Tetragonal CsBaSb from first principles

This crystal was built from CsSrSb (P4/nmm; itself a constructed crystal) by replacing Sr by Ba.

Structure relaxed by r2SCAN in the program VASP. Relaxed separately: the hybrid HSE06 (VASP), PBEsol (VASP) and the machine-learned potential PET-OMat-S+D3(BJ).

Computing times, on virtual CPUs of a shared AMD EPYC server
Method | k-points | One run
r2SCAN (VASP) | 5×5×3 | not given
PBEsol (VASP) | 5×5×3 | not given
SCAN (GPAW) | 5×5×3 | 8.4 min on 2 CPUs
TASK (GPAW) | 5×5×3 | 5 min on 2 CPUs
DD-RSH-CAM (VASP) | 3×3×2 | not given
HSE06 (VASP) | 3×3×2 | not given
PET-OMat-S+D3(BJ) | n/a | under 1 s on 1 CPU
One run is the wall time to compute the 6-atom cell from scratch, at fixed geometry with those k-points, plus any analysis of its bands, orbitals and charges, which differs between methods. One run of DD-RSH-CAM (VASP) leaves out the run for its permittivity. Semilocal runs correct the energies, forces and stresses of HSE06 (VASP) for a coarse k-mesh, and a single run's time leaves them out.

Spin-orbit coupling is left out of the properties listed below, though the crystal holds Sb. The HSE06 k-mesh is coarse, which can put its gap about 0.05 eV off.

Property | Method and value
Band gap (eV) | r2SCAN gives 1.44, HSE06 gives 1.55, PBEsol gives 1.01
Formation energy (eV/atom) | r2SCAN gives −0.975, HSE06 gives −0.890, PBEsol gives −0.770, PET-OMat-S+D3(BJ) gives −0.741
Volume per atom (Å³) | r2SCAN gives 53.37, HSE06 gives 53.44, PBEsol gives 50.33, PET-OMat-S+D3(BJ) gives 51.24
Bulk modulus (GPa) | PBEsol gives 13, PET-OMat-S+D3(BJ) gives 13
Harmonic-mean electron mass (m_e) | r2SCAN gives 0.290, HSE06 gives 0.266, PBEsol gives 0.260
Harmonic-mean hole mass (m_e) | PBEsol gives 0.83
Shear modulus (GPa) | PBEsol gives 5, PET-OMat-S+D3(BJ) gives 6
Debye temperature from elasticity (K) | PBEsol gives 98, PET-OMat-S+D3(BJ) gives 105

In r2SCAN the gap is direct; the valence edge is mainly Sb p; the conduction edge is mainly Sb s and Cs s. TASK in the program GPAW disagrees on the harmonic-mean electron mass, giving 1.022 m_e.

At 0 K, r2SCAN finds no imaginary vibration at the zone centre, though PBEsol finds a vibration that is very soft or unstable.

Tetragonal, P4/nmm (No. 129, origin choice 1), with a = 5.981 Å, c = 8.951 Å
Ba 2a (0, 0, 0)
Sb 2c (0, 1/2, 0.201)
Cs 2c (1/2, 0, 0.374)